Relaxed structures from a DFT study of interstitial H near the interface of amorphous HfO2 on amorphous SiO2

They can include metastable forms and reference structures, such as a clean host or a free molecule. Learned potentials proposed many of the starting structures, and made any amorphous part.

A periodic cell (HHf40O150Si35, charge -1), relaxed in r2SCAN:
226
Lattice="11 0 0 0 11 0 0 0 24.3671" pbc="T T T"
O 6.969 3.716 0.061
Hf 3.33 10.803 0.146
Si 7.918 2.39 0.199
Hf 8.057 7.348 0.184
O 1.275 3.24 0.517
O 0.713 8.743 0.503
O 6.913 1.281 0.907
Hf 4.334 7.632 0.888
O 9.244 2.836 1.051
Hf 10.58 4.561 1.134
O 1.659 0.182 1.157
O 6.257 8.009 1.282
O 8.742 5.768 1.425
Hf 10.77 10.439 1.352
O 8.987 8.697 1.468
Hf 7.194 10.073 1.514
O 3.889 0.944 1.848
O 8.904 0.159 1.916
O 3.42 9.248 1.865
Hf 2.053 2.018 2.079
O 0.666 5.794 2.294
O 3.452 6.694 2.438
O 0.104 1.394 2.475
O 4.211 3.438 2.552
Hf 5.608 1.964 2.682
O 7.337 3.017 2.929
O 5.719 10.777 2.882
O 0.229 9.111 2.955
Hf 9.234 1.783 3.149
O 9.813 4.108 3.224
Hf 7.923 4.926 3.157
Hf 1.627 7.589 3.193
O 7.591 9.316 3.423
O 1.444 3.346 3.48
Hf 9.353 8.369 3.48
Hf 3.635 10.437 3.471
O 6.019 5.583 3.571
Hf 4.064 5.121 3.663
O 2.373 0.918 3.907
H 9.988 0.195 4.097
Hf 0.399 4.936 4.34
O 8.34 6.714 4.254
O 10.93 7.078 4.416
O 7.891 0.832 4.457
O 2.74 8.701 4.452
O 5.283 1.648 4.631
O 2.22 5.94 4.566
Hf 6.544 10.293 4.862
O 10.104 2.369 5.142
Hf 1.2 1.985 5.16
O 4.551 10.222 5.224
O 3.959 3.915 5.335
O 7.643 4.443 5.379
O 6.123 8.279 5.408
O 9.406 9.076 5.415
Hf 6.61 6.348 5.545
O 4.537 6.326 5.561
O 0.424 0.22 5.905
Hf 9.284 0.25 5.913
O 1.352 3.91 5.879
O 10.197 5.253 6.036
Hf 4.122 8.395 6.123
Hf 9.913 7.26 6.258
Hf 4.541 2.26 6.383
Hf 9.034 3.581 6.521
Hf 2.821 5.172 6.586
O 2.55 1.694 6.68
O 7.34 10.6 6.69
O 8.056 6.785 7.016
O 8.463 1.77 7.088
O 0.53 7.982 7.178
O 2.808 9.755 7.373
Hf 0.83 10.032 7.394
O 4.976 0.579 7.524
O 3.188 7.038 7.453
O 6.035 2.902 7.637
O 9.809 10.371 7.805
O 5.115 8.751 7.894
O 0.06 3.009 8.023
O 3.508 3.726 7.964
O 1.317 5.483 8.061
Hf 6.889 0.938 8.177
O 5.811 5.774 8.173
O 8.82 4.243 8.438
Hf 1.881 2.255 8.553
O 0.956 0.467 8.823
Hf 7.8 6.031 8.911
Hf 1.751 7.37 8.853
Hf 4.085 10.363 8.927
Hf 10.837 4.615 9.196
O 9.804 6.502 9.215
Hf 5.158 4.018 9.261
Hf 4.941 7.386 9.341
O 3.419 1.306 9.504
O 0.466 8.924 9.573
O 6.172 10.446 9.578
O 8.463 1.159 9.652
O 3.231 8.529 9.678
O 6.985 7.606 9.809
Hf 10.093 10.854 9.759
O 3.73 5.867 9.949
O 5.993 2.228 10.118
O 6.933 4.646 10.217
O 1.415 3.539 10.289
O 1.053 6.255 10.525
Hf 7.988 2.925 10.604
O 9.096 9.291 10.664
O 9.86 3.732 10.886
Hf 10.416 7.67 10.869
O 4.022 3.683 11.029
Hf 7.088 9.361 10.989
O 10.781 0.931 11.227
O 5.167 8.341 11.306
O 3.961 10.613 11.262
Hf 4.249 1.699 11.394
Hf 2.6 5.084 11.461
Hf 0.285 2.652 11.9
O 8.981 6.651 11.9
Si 4.213 9.324 12.197
O 7.343 10.895 12.184
O 2.392 1.909 12.33
O 7.876 2.444 12.473
O 0.36 7.903 12.563
O 5.445 1.583 12.946
O 1.049 4.379 12.994
O 3.494 5.933 13.02
O 7.275 8.221 13.002
O 2.932 8.728 12.983
Si 7.009 1.197 13.068
Si 8.406 7.063 13.325
O 5.217 9.748 13.436
Si 1.875 1.467 13.833
O 0.354 1.966 13.799
O 1.992 10.894 14.006
Si 0.071 7.626 14.114
O 7.719 5.865 14.162
Si 6.176 8.681 14.166
O 9.666 4.178 14.28
O 9.467 7.803 14.312
Si 2.312 9.377 14.348
Si 0.264 4.588 14.442
Si 4.331 6.057 14.383
O 5.376 7.317 14.442
O 7.437 0.926 14.606
O 5.075 4.625 14.614
O 0.448 6.172 14.675
O 2.826 2.205 14.893
O 0.976 8.685 14.919
Si 8.417 4.776 15.147
O 7.052 9.392 15.33
O 3.398 9.31 15.543
O 7.235 3.825 15.759
O 0.714 3.916 15.845
O 3.472 6.299 15.758
Si 7.675 10.861 15.771
Si 5.617 3.922 15.977
O 9.232 10.919 16.247
O 4.965 2.464 16.291
Si 3.41 2.022 16.384
O 9.139 5.481 16.409
O 3.101 0.531 16.893
O 0.32 1.453 16.867
Si 3.37 9.957 17.018
O 6.878 0.293 17.105
Si 0.906 2.968 17.135
O 5.074 4.833 17.227
Si 4.203 6.216 17.209
O 2.512 2.94 17.38
Si 10.017 0.671 17.459
O 5.322 7.359 17.456
O 4.794 9.849 17.683
Si 8.952 5.74 17.983
O 2.372 9.109 17.962
O 9.158 1.825 18.242
O 7.636 6.576 18.227
Si 6.174 10.386 18.219
O 3.089 6.508 18.351
O 0.173 3.478 18.497
O 10.219 6.567 18.522
Si 6.445 7.532 18.608
O 7.013 9.049 18.583
O 10.363 10.577 18.604
O 8.726 4.354 18.771
Si 2.599 7.913 19.043
Si 9.692 3.114 19.084
O 5.929 0.264 19.531
O 1.215 7.649 19.766
Si 10.677 7.246 19.91
O 5.897 7.113 20.075
Si 9.862 10.212 20.109
O 3.664 8.421 20.168
O 9.848 8.602 20.244
O 8.38 10.775 20.414
Si 6.985 0.527 20.71
O 9.645 2.874 20.696
O 7.173 2.116 20.797
O 10.48 6.168 21.106
Si 4.712 7.575 21.081
O 10.863 10.922 21.159
Si 8.322 2.872 21.649
O 3.889 6.313 21.66
O 7.797 4.354 22.009
O 6.326 10.978 22.068
O 5.403 8.505 22.233
Si 0.403 0.35 22.617
O 0.953 1.892 22.559
O 5.189 4.282 22.612
O 1.042 7.493 22.614
O 2.588 4.127 22.722
Si 10.679 6.559 22.677
Si 3.85 5.176 22.837
O 1.694 10.287 22.895
Si 6.153 9.71 23.027
O 8.467 2.052 23.051
Si 6.663 4.672 23.143
O 9.431 7.418 23.175
Si 2.004 2.787 23.441
Si 1.56 8.7 23.532
O 6.751 6.203 23.567
O 10.803 5.296 23.688
O 10.412 0.063 23.83
O 3.161 8.65 23.83
O 7.521 9.316 23.788
O 3.162 1.729 23.854
O 3.904 5.961 24.237
O 5.284 10.189 24.33

A periodic cell (HHf40O150Si35, charge -1), relaxed in r2SCAN:
226
Lattice="11 0 0 0 11 0 0 0 24.3671" pbc="T T T"
O 7.216 3.869 0.111
Hf 3.346 10.875 0.145
Si 8.071 2.477 0.215
Hf 8.042 7.457 0.179
O 1.558 3.135 0.474
O 0.79 8.814 0.661
O 7.015 1.383 0.869
Hf 4.33 7.624 0.864
O 1.651 0.345 1.13
O 9.421 2.847 1.09
O 6.21 8.08 1.157
Hf 0.071 4.342 1.303
O 9.131 8.915 1.306
Hf 10.775 10.557 1.309
Hf 7.277 10.186 1.429
O 4.035 0.86 1.81
O 8.963 0.279 1.936
O 8.524 6.404 1.913
O 3.307 9.122 1.988
O 0.615 6.109 2.224
Hf 2.251 2.042 2.287
O 3.482 6.625 2.415
O 4.133 3.344 2.587
Hf 5.668 1.961 2.692
O 0.134 1.387 2.844
O 7.363 3.062 2.946
O 5.92 10.821 2.917
O 1.279 3.757 3.024
Hf 9.219 1.968 3.141
Hf 1.775 7.654 3.115
O 0.182 9.356 3.1
O 9.781 4.218 3.204
Hf 9.242 8.075 3.203
O 7.527 9.048 3.169
Hf 7.885 5.03 3.32
Hf 3.807 10.397 3.483
Hf 4.026 5.085 3.69
O 5.963 5.51 3.702
H 0.238 9.873 3.934
O 2.539 0.752 4.005
O 8.158 0.596 4.327
Hf 0.362 5.131 4.292
O 10.897 7.222 4.367
O 2.217 6.038 4.527
O 8.32 6.672 4.507
O 2.75 8.745 4.534
O 5.312 1.704 4.607
Hf 1.098 2.028 4.816
Hf 6.796 9.971 4.819
O 9.938 2.304 5.163
O 9.103 9.1 5.197
O 4.803 10.102 5.182
O 3.844 3.872 5.316
O 0.239 0.064 5.456
O 7.65 4.407 5.491
O 6.176 8.093 5.482
O 4.458 6.261 5.614
O 1.292 3.929 5.689
Hf 6.53 6.164 5.838
Hf 9.186 0.371 6.033
O 10.168 5.358 6.016
Hf 9.751 7.387 6.144
Hf 4.143 8.35 6.122
Hf 4.414 2.178 6.308
O 2.4 1.634 6.561
Hf 9.159 3.627 6.587
Hf 2.728 5.165 6.564
O 7.309 10.643 6.68
O 8.365 1.852 7.146
O 8.062 6.815 7.143
O 0.433 8.099 7.085
Hf 0.867 10.125 7.06
O 2.788 9.701 7.328
O 4.871 0.534 7.503
O 3.148 7.024 7.467
O 5.879 2.87 7.575
O 9.847 10.29 7.668
O 3.389 3.704 7.923
O 5.085 8.733 7.902
O 0.001 3.102 7.957
O 1.218 5.543 8.007
O 5.845 5.753 8.04
Hf 6.756 0.962 8.182
Hf 1.808 2.235 8.41
O 8.8 4.236 8.506
O 0.872 0.453 8.575
Hf 1.627 7.454 8.742
Hf 4.007 10.329 8.921
Hf 7.799 6.023 8.99
Hf 5.099 3.983 9.213
Hf 10.831 4.645 9.244
O 9.776 6.477 9.338
Hf 4.874 7.359 9.333
O 3.298 1.266 9.466
O 8.425 1.072 9.609
O 0.401 8.943 9.626
O 6.078 10.44 9.579
O 3.161 8.477 9.659
Hf 10.113 10.743 9.651
O 6.905 7.57 9.838
O 3.819 5.752 9.918
O 5.952 2.178 10.025
O 6.853 4.595 10.182
O 1.386 3.543 10.253
Hf 7.981 2.878 10.517
O 1.086 6.287 10.487
O 9.042 9.246 10.627
O 9.839 3.669 10.881
Hf 10.416 7.672 10.928
O 10.863 0.881 11.039
O 3.977 3.615 10.995
Hf 7.042 9.351 10.966
O 3.858 10.569 11.248
Hf 4.19 1.647 11.345
O 5.103 8.321 11.293
Hf 2.585 5.053 11.413
Hf 0.282 2.578 11.842
O 8.996 6.632 11.975
Si 4.16 9.299 12.195
O 7.325 10.867 12.163
O 2.37 1.853 12.321
O 7.846 2.415 12.389
O 0.367 7.928 12.61
O 5.416 1.559 12.878
O 0.998 4.33 12.946
Si 6.981 1.186 13.014
O 3.458 5.887 12.993
O 7.261 8.217 12.995
O 2.928 8.679 13.039
Si 8.403 7.085 13.38
O 5.191 9.752 13.401
O 0.306 1.875 13.733
Si 1.838 1.408 13.818
O 1.968 10.84 14.029
Si 6.14 8.678 14.134
Si 0.067 7.619 14.153
O 9.611 4.169 14.27
O 7.712 5.919 14.26
Si 0.216 4.555 14.39
Si 4.299 6.045 14.352
O 5.33 7.317 14.385
O 9.467 7.843 14.353
Si 2.321 9.336 14.405
O 7.421 0.932 14.554
O 5.064 4.628 14.6
O 0.41 6.134 14.647
O 2.776 2.162 14.88
O 1.002 8.624 14.994
Si 8.408 4.782 15.19
O 7.004 9.393 15.302
O 3.415 9.308 15.6
O 3.454 6.304 15.734
Si 7.609 10.87 15.731
O 0.679 3.845 15.769
O 7.213 3.834 15.782
Si 5.591 3.934 15.972
O 4.918 2.485 16.273
O 9.147 10.904 16.267
Si 3.373 2.016 16.37
O 9.178 5.424 16.462
O 3.099 0.529 16.912
O 0.268 1.408 16.866
O 6.739 0.324 17.009
Si 0.852 2.935 17.085
Si 3.345 9.957 17.079
O 5.054 4.853 17.218
Si 4.2 6.244 17.182
O 2.454 2.926 17.354
O 5.333 7.384 17.398
Si 9.969 0.625 17.472
O 4.727 9.847 17.837
Si 8.936 5.704 18.03
O 2.319 9.113 18.002
O 7.64 6.593 18.185
Si 6.155 10.422 18.194
O 9.124 1.775 18.275
O 3.104 6.536 18.337
O 0.105 3.488 18.42
Si 6.464 7.582 18.541
O 7.047 9.095 18.477
O 10.315 10.507 18.598
O 10.191 6.48 18.663
O 8.648 4.311 18.793
Si 9.662 3.093 19.066
Si 2.582 7.907 19.07
O 6.009 0.328 19.497
O 1.223 7.586 19.817
O 5.933 7.216 20.027
Si 10.695 7.176 20.028
Si 9.87 10.16 20.127
O 3.639 8.405 20.204
O 9.879 8.554 20.331
O 8.394 10.717 20.469
Si 7.028 0.536 20.713
O 9.717 2.878 20.68
O 7.259 2.116 20.83
Si 4.746 7.588 21.066
O 10.889 10.921 21.127
O 10.577 6.113 21.248
Si 8.41 2.897 21.649
O 4.023 6.256 21.624
O 6.295 0.002 22.036
O 7.883 4.385 21.977
O 5.395 8.521 22.241
O 1.037 1.859 22.534
Si 0.429 0.343 22.585
O 2.723 4.071 22.659
O 5.317 4.254 22.695
Si 3.959 5.14 22.817
Si 10.789 6.441 22.839
O 1.117 7.426 22.8
O 1.651 10.235 22.91
Si 6.133 9.748 23.01
O 8.59 2.124 23.069
Si 6.796 4.721 23.144
O 9.534 7.293 23.321
Si 2.18 2.699 23.36
O 6.839 6.263 23.51
O 3.361 1.61 23.575
Si 1.576 8.706 23.638
O 7.542 9.375 23.724
O 10.406 0.111 23.792
O 10.947 5.185 23.85
O 3.189 8.701 23.881
O 3.945 5.957 24.203
O 5.313 10.259 24.327

A periodic cell (HHf40O150Si35, net moment 1 μB), relaxed in r2SCAN:
226
Lattice="11 0 0 0 11 0 0 0 24.3671" pbc="T T T"
O 7.221 3.841 0.118
Si 8.075 2.449 0.202
Hf 8.042 7.47 0.172
Hf 3.376 10.766 0.178
O 1.489 3.194 0.478
O 0.942 8.763 0.7
O 7.038 1.369 0.899
Hf 4.354 7.59 0.902
O 9.427 2.813 1.079
O 1.678 0.386 1.173
Hf 10.961 4.38 1.227
O 6.231 8.111 1.157
O 9.084 8.915 1.307
Hf 7.267 10.19 1.421
Hf 10.825 10.481 1.421
O 4.018 0.928 1.839
O 8.999 0.259 1.948
O 8.563 6.386 1.898
O 3.544 9.308 1.857
Hf 2.316 2.111 2.118
O 0.692 5.926 2.242
O 4.145 3.398 2.533
O 3.432 6.719 2.468
Hf 5.677 1.988 2.72
O 0.166 1.321 2.948
O 5.867 10.85 2.92
O 7.399 3.062 2.968
O 0.086 9.127 3.011
Hf 9.218 1.92 3.125
O 1.361 3.537 3.208
O 9.805 4.203 3.16
Hf 1.583 7.645 3.163
Hf 9.228 8.131 3.23
O 7.513 9.111 3.199
Hf 7.883 5.047 3.308
H 1.535 10.227 3.349
Hf 3.703 10.464 3.487
Hf 3.999 5.128 3.685
O 5.955 5.518 3.663
O 2.631 1.147 3.966
O 8.151 0.601 4.335
Hf 0.343 5.028 4.337
O 10.861 7.098 4.35
O 8.287 6.678 4.515
O 2.761 8.719 4.452
O 5.375 1.749 4.641
O 2.157 5.99 4.577
Hf 6.699 10.034 4.803
Hf 1.072 1.95 4.985
O 9.971 2.337 5.139
O 9.154 9.091 5.237
O 4.7 10.164 5.176
O 3.829 3.879 5.301
O 6.118 8.137 5.447
O 7.62 4.413 5.486
O 4.442 6.27 5.587
O 0.262 0.151 5.678
O 1.252 3.853 5.738
Hf 6.517 6.199 5.813
Hf 9.165 0.298 6.045
O 10.148 5.304 6.029
Hf 4.102 8.361 6.109
Hf 9.737 7.35 6.151
Hf 4.412 2.197 6.322
O 2.376 1.63 6.612
Hf 9.09 3.603 6.596
Hf 2.726 5.151 6.571
O 7.262 10.63 6.666
O 8.361 1.806 7.125
O 8.037 6.82 7.135
O 0.417 8.029 7.088
Hf 0.796 10.058 7.233
O 2.749 9.704 7.327
O 3.127 7.012 7.441
O 4.849 0.544 7.509
O 5.886 2.87 7.573
O 9.765 10.277 7.739
O 3.393 3.677 7.919
O 5.059 8.725 7.884
O 10.983 3.051 7.969
O 1.228 5.489 8.011
O 5.83 5.754 8.036
Hf 6.738 0.957 8.189
Hf 1.801 2.224 8.496
O 8.771 4.216 8.506
O 0.838 0.453 8.684
Hf 1.631 7.398 8.76
Hf 4.002 10.317 8.928
Hf 7.788 6.025 8.99
Hf 5.088 3.986 9.223
Hf 10.809 4.612 9.238
O 9.776 6.459 9.305
Hf 4.87 7.351 9.327
O 3.301 1.249 9.486
O 8.405 1.101 9.616
O 3.152 8.463 9.647
O 0.397 8.927 9.558
O 6.07 10.431 9.57
Hf 10.047 10.784 9.715
O 6.9 7.577 9.821
O 3.796 5.75 9.905
O 5.941 2.182 10.028
O 6.835 4.611 10.191
O 1.368 3.513 10.258
Hf 7.958 2.897 10.542
O 1.072 6.261 10.489
O 9.034 9.24 10.641
O 9.828 3.674 10.886
Hf 10.409 7.668 10.905
O 3.966 3.609 10.996
Hf 7.025 9.341 10.981
O 10.793 0.874 11.136
O 5.093 8.309 11.284
O 3.864 10.558 11.253
Hf 4.185 1.639 11.371
Hf 2.579 5.044 11.435
Hf 0.258 2.583 11.885
O 8.993 6.623 11.935
O 7.33 10.882 12.135
Si 4.162 9.287 12.203
O 2.357 1.855 12.323
O 7.834 2.43 12.409
O 0.362 7.937 12.579
O 5.418 1.546 12.892
O 1.017 4.334 12.947
Si 6.988 1.18 13.023
O 3.47 5.885 12.989
O 7.263 8.201 12.974
O 2.932 8.672 13.048
Si 8.406 7.066 13.35
O 5.213 9.737 13.392
Si 1.849 1.414 13.835
O 0.318 1.889 13.77
O 1.994 10.846 14.027
Si 0.068 7.629 14.128
Si 6.157 8.662 14.135
O 7.72 5.893 14.22
O 9.637 4.168 14.259
O 9.466 7.829 14.319
Si 0.237 4.569 14.399
Si 4.31 6.035 14.355
O 5.344 7.304 14.385
Si 2.326 9.34 14.411
O 7.455 0.903 14.546
O 5.069 4.615 14.594
O 0.429 6.15 14.625
O 2.799 2.17 14.881
O 0.988 8.644 14.973
Si 8.417 4.77 15.169
O 7.038 9.369 15.292
O 3.415 9.298 15.608
O 3.464 6.296 15.734
Si 7.638 10.848 15.732
O 7.226 3.821 15.761
O 0.707 3.874 15.778
Si 5.606 3.925 15.967
O 4.938 2.475 16.277
O 9.168 10.892 16.29
Si 3.391 2.013 16.375
O 9.176 5.427 16.439
O 3.102 0.525 16.907
O 0.282 1.43 16.851
O 6.743 0.3 16.989
Si 0.876 2.949 17.088
Si 3.349 9.953 17.086
O 5.076 4.851 17.21
Si 4.213 6.238 17.181
O 2.477 2.929 17.356
O 5.34 7.384 17.397
Si 9.998 0.639 17.476
O 4.727 9.849 17.852
Si 8.945 5.708 18.008
O 2.325 9.105 18.009
O 7.651 6.597 18.181
Si 6.162 10.417 18.189
O 9.144 1.787 18.274
O 3.116 6.527 18.338
O 0.131 3.497 18.425
Si 6.468 7.574 18.545
O 7.045 9.091 18.497
O 10.21 6.49 18.619
O 10.385 10.549 18.619
O 8.673 4.322 18.788
Si 9.685 3.105 19.064
Si 2.593 7.896 19.071
O 6.04 0.355 19.472
O 1.234 7.573 19.821
O 5.931 7.184 20.025
Si 10.695 7.185 19.987
Si 9.909 10.172 20.131
O 3.644 8.391 20.215
O 9.882 8.562 20.291
O 8.442 10.76 20.449
Si 7.066 0.566 20.678
O 9.745 2.893 20.683
O 7.283 2.148 20.807
Si 4.762 7.586 21.072
O 10.543 6.128 21.215
O 10.927 10.861 21.189
Si 8.433 2.904 21.644
O 4.04 6.273 21.682
O 6.341 0.031 22.004
O 7.909 4.387 22.004
O 5.438 8.547 22.21
Si 0.46 0.289 22.645
O 1.051 1.82 22.574
O 2.724 4.064 22.677
O 5.326 4.237 22.699
Si 3.975 5.131 22.847
Si 10.739 6.478 22.793
O 1.111 7.397 22.795
Si 6.166 9.78 22.972
O 1.733 10.213 22.965
O 8.603 2.103 23.059
Si 6.802 4.704 23.156
O 9.522 7.369 23.284
Si 2.172 2.7 23.371
O 6.835 6.242 23.546
Si 1.644 8.646 23.633
O 7.551 9.393 23.722
O 3.326 1.655 23.777
O 10.826 5.207 23.821
O 3.261 8.613 23.844
O 10.474 0.021 23.869
O 3.96 5.899 24.263
O 5.344 10.338 24.272

A periodic cell (HHf40O150Si35, net moment 1 μB), relaxed in r2SCAN:
226
Lattice="11 0 0 0 11 0 0 0 24.3671" pbc="T T T"
O 7.191 3.856 0.117
Si 8.05 2.469 0.199
Hf 8.008 7.486 0.191
Hf 3.374 10.772 0.163
O 1.495 3.182 0.451
O 0.907 8.782 0.824
O 7.003 1.392 0.89
Hf 4.323 7.539 0.854
O 9.404 2.831 1.073
O 6.213 8.163 1.133
O 1.675 0.393 1.152
Hf 10.983 4.373 1.225
O 9.143 8.932 1.312
Hf 7.231 10.189 1.418
Hf 10.773 10.61 1.393
O 4.034 0.931 1.809
O 8.943 0.291 1.944
O 8.549 6.415 1.913
O 3.47 9.305 1.875
Hf 2.337 2.109 2.095
O 0.788 5.942 2.177
O 4.148 3.383 2.517
O 3.682 6.709 2.558
Hf 5.68 1.997 2.694
Hf 1.848 7.753 2.72
O 0.121 1.34 2.867
O 5.868 10.842 2.918
O 7.399 3.074 2.973
Hf 9.19 1.944 3.127
O 9.848 4.228 3.146
O 0.139 9.374 3.127
O 1.386 3.524 3.204
Hf 9.214 8.119 3.212
O 7.495 9.095 3.177
Hf 7.918 5.05 3.342
Hf 3.773 10.477 3.499
Hf 4.037 5.09 3.729
O 5.995 5.449 3.732
O 2.541 1.04 3.895
H 0.229 9.816 3.991
O 8.132 0.615 4.329
Hf 0.413 5.146 4.284
O 10.78 7.138 4.261
O 2.782 8.81 4.341
O 8.247 6.712 4.515
O 5.304 1.732 4.603
O 2.229 5.974 4.58
Hf 6.729 10 4.816
Hf 1.073 1.99 4.94
O 9.983 2.301 5.132
O 9.136 9.128 5.196
O 4.742 10.167 5.202
O 3.805 3.841 5.323
O 6.109 8.117 5.434
O 7.699 4.416 5.495
O 0.264 0.099 5.558
O 4.47 6.231 5.623
O 1.217 3.87 5.716
Hf 6.534 6.188 5.824
Hf 9.16 0.331 6.035
O 10.192 5.353 5.99
Hf 9.751 7.365 6.103
Hf 4.076 8.345 6.054
Hf 4.408 2.179 6.325
O 2.352 1.625 6.576
Hf 9.183 3.623 6.598
Hf 2.709 5.149 6.559
O 7.282 10.641 6.669
O 8.368 1.844 7.115
O 8.066 6.829 7.131
O 0.416 8.063 7.063
Hf 0.82 10.086 7.169
O 2.761 9.709 7.291
O 3.09 7.027 7.397
O 4.861 0.54 7.507
O 5.883 2.872 7.558
O 9.795 10.305 7.704
O 5.048 8.706 7.846
O 3.387 3.662 7.922
O 10.998 3.067 7.968
O 1.223 5.498 8.013
O 5.848 5.754 8.039
Hf 6.751 0.972 8.186
Hf 1.813 2.231 8.487
O 8.806 4.238 8.494
O 0.854 0.456 8.64
Hf 1.623 7.415 8.739
Hf 4.011 10.306 8.905
Hf 7.808 6.031 8.98
Hf 5.1 3.989 9.21
Hf 10.824 4.628 9.256
O 9.789 6.467 9.325
Hf 4.885 7.354 9.308
O 3.303 1.24 9.473
O 8.416 1.097 9.603
O 3.156 8.459 9.623
O 0.398 8.936 9.562
O 6.074 10.421 9.552
Hf 10.072 10.774 9.688
O 6.909 7.579 9.813
O 3.812 5.749 9.889
O 5.952 2.178 10.013
O 6.857 4.602 10.176
O 1.382 3.516 10.258
Hf 7.972 2.891 10.537
O 1.087 6.268 10.487
O 9.042 9.246 10.632
O 9.837 3.669 10.888
Hf 10.42 7.678 10.912
O 3.979 3.609 10.984
Hf 7.033 9.343 10.969
O 10.821 0.88 11.096
O 3.867 10.555 11.242
O 5.098 8.309 11.271
Hf 4.189 1.636 11.354
Hf 2.594 5.049 11.422
Hf 0.273 2.579 11.879
O 9.007 6.629 11.943
O 7.328 10.885 12.124
Si 4.168 9.286 12.192
O 2.369 1.856 12.319
O 7.835 2.43 12.403
O 0.373 7.945 12.586
O 5.416 1.547 12.88
O 1.017 4.333 12.946
Si 6.985 1.181 13.013
O 3.475 5.884 12.986
O 7.269 8.207 12.97
O 2.941 8.67 13.044
Si 8.414 7.075 13.354
O 5.216 9.739 13.383
Si 1.859 1.413 13.83
O 0.324 1.877 13.759
O 2.011 10.846 14.023
Si 0.075 7.634 14.132
Si 6.16 8.665 14.127
O 7.724 5.904 14.224
O 9.636 4.173 14.264
O 9.473 7.838 14.325
Si 0.237 4.571 14.395
Si 4.313 6.039 14.353
O 5.347 7.307 14.379
Si 2.337 9.338 14.407
O 7.45 0.905 14.537
O 5.072 4.62 14.598
O 0.432 6.152 14.626
O 2.799 2.176 14.879
O 1 8.646 14.976
Si 8.418 4.78 15.173
O 7.037 9.371 15.288
O 3.423 9.3 15.607
O 3.47 6.306 15.734
Si 7.632 10.852 15.725
O 7.227 3.831 15.768
O 0.703 3.873 15.776
Si 5.606 3.933 15.972
O 4.937 2.484 16.281
O 9.16 10.9 16.286
Si 3.389 2.02 16.374
O 9.175 5.443 16.442
O 3.103 0.53 16.902
O 0.276 1.431 16.853
O 6.731 0.305 16.978
Si 0.871 2.951 17.087
Si 3.347 9.958 17.083
O 5.074 4.858 17.215
Si 4.216 6.248 17.183
O 2.472 2.931 17.357
O 5.35 7.387 17.401
Si 9.989 0.642 17.474
O 4.722 9.851 17.857
Si 8.951 5.718 18.013
O 2.318 9.116 18.007
O 7.668 6.619 18.202
Si 6.155 10.428 18.184
O 9.137 1.789 18.277
O 3.118 6.544 18.338
O 0.125 3.498 18.425
O 7.043 9.107 18.5
O 10.226 6.481 18.628
Si 6.474 7.587 18.552
O 10.371 10.546 18.613
O 8.666 4.328 18.782
Si 9.677 3.11 19.064
Si 2.592 7.912 19.072
O 6.033 0.375 19.46
O 1.237 7.592 19.836
O 5.933 7.202 20.033
Si 10.7 7.19 19.993
Si 9.89 10.168 20.121
O 3.646 8.411 20.213
O 9.867 8.558 20.284
O 8.429 10.768 20.445
Si 7.054 0.576 20.672
O 9.727 2.907 20.684
O 7.265 2.159 20.809
Si 4.755 7.598 21.072
O 10.559 6.138 21.227
O 10.91 10.85 21.182
Si 8.412 2.925 21.643
O 4.022 6.28 21.665
O 6.324 0.024 21.989
O 7.892 4.411 22.006
O 5.424 8.542 22.232
O 1.036 1.814 22.546
Si 0.424 0.296 22.636
O 2.707 4.046 22.624
O 5.314 4.245 22.672
Si 3.949 5.118 22.808
Si 10.698 6.47 22.812
O 1.057 7.401 22.898
Si 6.163 9.784 22.974
O 1.644 10.195 23.024
O 8.576 2.124 23.057
Si 6.78 4.72 23.156
Si 2.163 2.689 23.337
O 9.463 7.349 23.274
O 6.793 6.254 23.574
O 3.319 1.641 23.727
Si 1.603 8.645 23.726
O 7.558 9.414 23.718
O 10.782 5.188 23.823
O 3.226 8.655 23.841
O 10.412 0.093 23.854
O 3.902 5.859 24.235
O 5.343 10.355 24.271
